Relaxed crystal structures

Na3Ni(AsO4)(CO3) (P21/m), relaxed in HSE06:
{"group": "P2_1/m", "cell": {"a": 5.204, "b": 6.764, "c": 8.96, "beta": 91.22}, "sites": [["Na", "2e", 0.2304, 0.25, 0.0801], ["Na", "4f", 0.2502, 0.5053, 0.738], ["Ni", "2e", 0.7835, 0.25, 0.6592], ["C", "2e", 0.7172, 0.25, 0.9398], ["As", "2e", 0.2926, 0.25, 0.418], ["O", "2e", 0.1471, 0.25, 0.5826], ["O", "2e", 0.5178, 0.25, 0.8531], ["O", "2e", 0.6143, 0.25, 0.451], ["O", "2e", 0.6968, 0.25, 0.0813], ["O", "2e", 0.9391, 0.25, 0.8796], ["O", "4f", 0.2155, 0.0545, 0.3086]]}

Na3AlSiO4(CO3) (P21/m), relaxed in HSE06:
{"group": "P2_1/m", "cell": {"a": 5.202, "b": 6.375, "c": 8.714, "beta": 91.6}, "sites": [["Na", "2e", 0.2262, 0.25, 0.0877], ["Na", "4f", 0.2636, 0.5126, 0.7237], ["Al", "2e", 0.7876, 0.25, 0.6512], ["C", "2e", 0.7199, 0.25, 0.9338], ["Si", "2e", 0.2793, 0.25, 0.4246], ["O", "2e", 0.1071, 0.25, 0.576], ["O", "2e", 0.5301, 0.25, 0.836], ["O", "2e", 0.5834, 0.25, 0.4781], ["O", "2e", 0.6864, 0.25, 0.0774], ["O", "2e", 0.945, 0.25, 0.8772], ["O", "4f", 0.2209, 0.0452, 0.3171]]}

Li3AlSiO4(CO3) (P21/m), relaxed in HSE06:
{"group": "P2_1/m", "cell": {"a": 4.962, "b": 6.176, "c": 8.135, "beta": 94.55}, "sites": [["Li", "2e", 0.2246, 0.25, 0.1117], ["Li", "4f", 0.247, 0.5206, 0.7247], ["Al", "2e", 0.8009, 0.25, 0.6634], ["C", "2e", 0.7088, 0.25, 0.9596], ["Si", "2e", 0.2773, 0.25, 0.4241], ["O", "2e", 0.1456, 0.25, 0.599], ["O", "2e", 0.5366, 0.25, 0.8323], ["O", "2e", 0.6065, 0.25, 0.461], ["O", "2e", 0.6293, 0.25, 0.1048], ["O", "2e", 0.9571, 0.25, 0.9304], ["O", "4f", 0.1788, 0.0474, 0.307]]}

Li3AlSiO4(CO3) (P-1), relaxed in HSE06:
{"group": "P-1", "cell": {"a": 4.969, "b": 6.181, "c": 8.151, "alpha": 89.35, "beta": 94.35, "gamma": 88.57}, "sites": [["Li", "2i", 0.2318, 0.249, 0.1135], ["Li", "2i", 0.2434, 0.4883, 0.7438], ["Li", "2i", 0.2323, 0.9495, 0.7117], ["Al", "2i", 0.7998, 0.2478, 0.6619], ["C", "2i", 0.7167, 0.258, 0.9607], ["Si", "2i", 0.2777, 0.2491, 0.4256], ["O", "2i", 0.1464, 0.2338, 0.6005], ["O", "2i", 0.5451, 0.2624, 0.8339], ["O", "2i", 0.6057, 0.2501, 0.4621], ["O", "2i", 0.6359, 0.2606, 0.1055], ["O", "2i", 0.9651, 0.2507, 0.9321], ["O", "2i", 0.1881, 0.0506, 0.3051], ["O", "2i", 0.17, 0.4555, 0.3124]]}

Li3Mg(CO3)(PO4) (P-1), relaxed in HSE06:
{"group": "P-1", "cell": {"a": 5.036, "b": 6.371, "c": 8.286, "alpha": 87.14, "beta": 95.73, "gamma": 86.68}, "sites": [["Li", "2i", 0.2011, 0.2464, 0.1052], ["Li", "2i", 0.2795, 0.5477, 0.731], ["Li", "2i", 0.3662, 1.0108, 0.7415], ["Mg", "2i", 0.8076, 0.2595, 0.6628], ["C", "2i", 0.6799, 0.2587, 0.9566], ["P", "2i", 0.2754, 0.2421, 0.4166], ["O", "2i", 0.1606, 0.1966, 0.5772], ["O", "2i", 0.5065, 0.2881, 0.831], ["O", "2i", 0.5717, 0.2903, 0.4469], ["O", "2i", 0.6021, 0.2416, 0.0988], ["O", "2i", 0.9258, 0.2446, 0.9327], ["O", "2i", 0.2588, 0.0541, 0.3062], ["O", "2i", 0.1174, 0.4271, 0.3156]]}

Mg3(BO3)(CO3)(OH) (C2), relaxed in HSE06:
{"group": "C2", "cell": {"a": 5.427, "b": 20.177, "c": 4.461, "beta": 90.69}, "sites": [["Mg", "2a", 0, 0.583, 0], ["Mg", "2b", 0, 0.1352, 0.5], ["Mg", "2b", 0, 0.7118, 0.5], ["Mg", "2b", 0, 0.2943, 0.5], ["Mg", "2a", 0, 0.8392, 0], ["Mg", "2a", 0, 0.4329, 0], ["C", "4c", 0.2586, 0.008, 0.5275], ["B", "4c", 0.7572, 0.2144, 0.9515], ["O", "4c", 0.3138, 0.0087, 0.2507], ["O", "4c", 0.2279, 0.0634, 0.6681], ["O", "4c", 0.2385, 0.953, 0.6681], ["O", "4c", 0.8229, 0.2148, 0.2484], ["O", "4c", 0.704, 0.1564, 0.8004], ["O", "4c", 0.703, 0.272, 0.7887], ["O", "4c", 0.7971, 0.3646, 0.2445], ["H", "4c", 0.7562, 0.3969, 0.4023]]}

Mg3(BO3)(CO3)(OH) (P-1), relaxed in HSE06:
{"group": "P-1", "cell": {"a": 4.627, "b": 8.984, "c": 5.981, "alpha": 95.19, "beta": 86.39, "gamma": 76.46}, "sites": [["Mg", "1a", 0, 0, 0], ["Mg", "1b", 0, 0, 0.5], ["Mg", "2i", 0.3309, 0.2714, 0.7538], ["Mg", "2i", 0.8548, 0.3082, 0.2976], ["B", "2i", 0.431, 0.0763, 0.3133], ["C", "2i", 0.7381, 0.4914, 0.7411], ["O", "2i", 0.7148, 0.0952, 0.282], ["O", "2i", 0.3468, 0.9451, 0.2313], ["O", "2i", 0.2129, 0.1812, 0.4544], ["O", "2i", 0.0383, 0.2175, 0.975], ["O", "2i", 0.0175, 0.4868, 0.735], ["O", "2i", 0.66, 0.3724, 0.6446], ["O", "2i", 0.5446, 0.6061, 0.8351], ["H", "2i", 0.8643, 0.2525, 0.8962]]}

Mg3(BO3)(CO3)(OH) (Cm), relaxed in HSE06:
{"group": "Cm", "cell": {"a": 5.408, "b": 20.116, "c": 4.438, "beta": 89.3}, "sites": [["Mg", "4b", 0.5, 0.0772, 0], ["Mg", "4b", -0.01, 0.1263, 0.469], ["Mg", "4b", 0.5021, 0.2118, 0.4851], ["C", "2a", 0.2478, 0, 0.5359], ["C", "2a", 0.7338, 0, 0.4698], ["B", "4b", 0.7677, 0.2098, 0.9426], ["O", "2a", 0.3124, 0, 0.2596], ["O", "2a", 0.6724, 0, 0.7465], ["O", "4b", 0.2153, 0.0555, 0.6775], ["O", "4b", 0.7643, 0.055, 0.327], ["O", "4b", 0.7178, 0.1512, 0.7909], ["O", "4b", 0.8303, 0.209, 0.2413], ["O", "4b", 0.7229, 0.268, 0.784], ["O", "4b", 0.3049, 0.147, 0.2326], ["H", "4b", 0.2561, 0.1773, 0.0702]]}

Mg3(BO3)(CO3)(OH) (P21), relaxed in HSE06:
{"group": "P2_1", "cell": {"a": 4.571, "b": 5.916, "c": 9.13, "beta": 105.33}, "sites": [["Mg", "2a", -0.0096, 0.995, -0.0012], ["Mg", "2a", 0.6136, 0.7116, 0.2689], ["Mg", "2a", 0.1581, 0.2274, 0.3012], ["B", "2a", 0.5086, 0.2974, 0.0781], ["C", "2a", 0.2381, 0.6094, 0.4925], ["O", "2a", 0.8088, 0.2508, 0.0976], ["O", "2a", 0.2892, 0.2355, 0.9482], ["O", "2a", 0.3998, 0.4186, 0.1823], ["O", "2a", 0.2582, 0.9285, 0.2111], ["O", "2a", 0.5012, 0.6811, 0.4925], ["O", "2a", 0.0419, 0.5733, 0.3626], ["O", "2a", 0.165, 0.563, 0.6139], ["H", "2a", 0.1362, 0.8256, 0.2521]]}

Be3(BO3)(CO3)(OH) (P21), relaxed in HSE06:
{"group": "P2_1", "cell": {"a": 7.622, "b": 4.425, "c": 9.083, "beta": 113.56}, "sites": [["Be", "2a", 0.0402, 0, 0.9271], ["Be", "2a", 0.4339, -0.0112, 0.0561], ["Be", "2a", 0.4343, 0.941, 0.394], ["B", "2a", 0.2432, 0.4957, -0.014], ["C", "2a", 0.2407, 0.4292, 0.3508], ["O", "2a", 0.0965, 0.3385, 0.9993], ["O", "2a", 0.2339, 0.8036, -0.0314], ["O", "2a", 0.402, 0.3404, -0.0059], ["O", "2a", 0.5078, 0.9444, 0.2516], ["O", "2a", 0.0929, 0.5666, 0.2635], ["O", "2a", 0.2519, 1.1457, 0.3586], ["O", "2a", 0.3931, 0.5881, 0.4413], ["H", "2a", 0.6376, 0.8758, 0.2897]]}

Be3(BO3)(CO3)(OH) (P1), relaxed in HSE06:
{"group": "P1", "cell": {"a": 4.388, "b": 4.44, "c": 7.03, "alpha": 90.19, "beta": 101.6, "gamma": 119.45}, "sites": [["Be", "1a", 0.707, 0.362, 0.08], ["Be", "1a", 0.3021, 0.6565, 0.9232], ["Be", "1a", 0.7788, 0.4884, 0.5249], ["B", "1a", 0.0055, 0.0077, -0.0017], ["C", "1a", 0.4618, 0.8541, 0.5988], ["O", "1a", 0.3158, 0.0063, 0.0028], ["O", "1a", 0.0011, 0.3136, -0.0076], ["O", "1a", 0.6962, 0.7018, 0.0009], ["O", "1a", 0.8296, 0.404, 0.3158], ["O", "1a", 0.2007, 0.6177, 0.6742], ["O", "1a", 0.6731, 0.7867, 0.5355], ["O", "1a", 0.4879, 0.1479, 0.5962], ["H", "1a", -0.1113, 0.2244, 0.3455]]}

LiBe3O(BO3)(CO3) (P1), relaxed in r2SCAN:
{"group": "P1", "cell": {"a": 4.397, "b": 4.406, "c": 7.127, "alpha": 91.88, "beta": 103.87, "gamma": 119.31}, "sites": [["Be", "1a", 0.707, 0.362, 0.09], ["Be", "1a", 0.2896, 0.6509, 0.9224], ["Be", "1a", 0.7454, 0.4185, 0.508], ["B", "1a", -0.0061, 0.0112, -0.0084], ["C", "1a", 0.4202, 0.794, 0.5898], ["O", "1a", 0.296, 0.0063, -0.0174], ["O", "1a", -0.0142, 0.3172, 0.9845], ["O", "1a", 0.6966, 0.7158, 0.0181], ["O", "1a", 0.8153, 0.3831, 0.3134], ["O", "1a", 0.1825, 0.5706, 0.6726], ["O", "1a", 0.6527, 0.7376, 0.5453], ["O", "1a", 0.4193, 0.0771, 0.5612], ["Li", "1a", 0.9188, 0.9988, 0.3637]]}

Be3(BO3)(CO3)(OH) (P1), relaxed in HSE06:
{"group": "P1", "cell": {"a": 4.363, "b": 4.445, "c": 7.144, "alpha": 73.42, "beta": 101.44, "gamma": 119.16}, "sites": [["Be", "1a", 0.681, 0.31, 0.08], ["Be", "1a", 0.9977, 0.0476, 0.9217], ["Be", "1a", 0.6341, 0.1388, 0.5249], ["B", "1a", 0.332, 0.6797, 0.9946], ["C", "1a", 0.2968, 0.4597, 0.6016], ["O", "1a", 0.0201, 0.6808, 0.995], ["O", "1a", 0.3328, 0.3649, 0.0105], ["O", "1a", 0.6388, 0.9899, 0.9868], ["O", "1a", 0.7362, 0.181, 0.3139], ["O", "1a", 0.0092, 0.1814, 0.6738], ["O", "1a", 0.5177, 0.4296, 0.5293], ["O", "1a", 0.333, 0.7548, 0.6082], ["H", "1a", 0.8083, 0.0004, 0.3346]]}

Be3(BO3)(CO3)(OH) (P21), relaxed in HSE06:
{"group": "P2_1", "cell": {"a": 7.609, "b": 4.427, "c": 7.954, "beta": 110.91}, "sites": [["Be", "2a", 0.6015, -0.0118, 0.0862], ["Be", "2a", 0.9566, 0, 0.0777], ["Be", "2a", 0.6039, 0.919, 0.4796], ["B", "2a", 0.7599, 0.4983, 0.0294], ["C", "2a", 0.2371, 0.8999, 0.3689], ["O", "2a", 0.6025, 0.3439, 0.0249], ["O", "2a", 0.7667, 0.8065, 0.0421], ["O", "2a", 0.9095, 0.3453, 0.0146], ["O", "2a", 0.6607, 0.9509, 0.3055], ["O", "2a", 0.0828, 1.0337, 0.2987], ["O", "2a", 0.2532, 0.6186, 0.3643], ["O", "2a", 0.3913, 0.0606, 0.4488], ["H", "2a", 0.7961, 0.9441, 0.3494]]}

Be3(BO3)(CO3)(OH) (P21), relaxed in HSE06:
{"group": "P2_1", "cell": {"a": 7.595, "b": 4.423, "c": 8.57, "beta": 80.16}, "sites": [["Be", "2a", 0.0887, 0.0074, 0.9223], ["Be", "2a", 0.397, 0, 0.0483], ["Be", "2a", 0.0249, 0.567, 0.3971], ["B", "2a", 0.2536, 0.5035, -0.018], ["C", "2a", 0.2022, 0.0832, 0.3344], ["O", "2a", 0.0962, 0.3473, -0.0012], ["O", "2a", 0.2579, 0.8102, -0.0398], ["O", "2a", 0.4077, 0.3474, -0.0119], ["O", "2a", 0.8949, 0.5389, 0.2698], ["O", "2a", 0.3137, 0.9463, 0.2363], ["O", "2a", 0.1993, 0.3665, 0.3495], ["O", "2a", 0.0827, 0.9235, 0.4317], ["H", "2a", 0.7718, 0.5227, 0.3173]]}
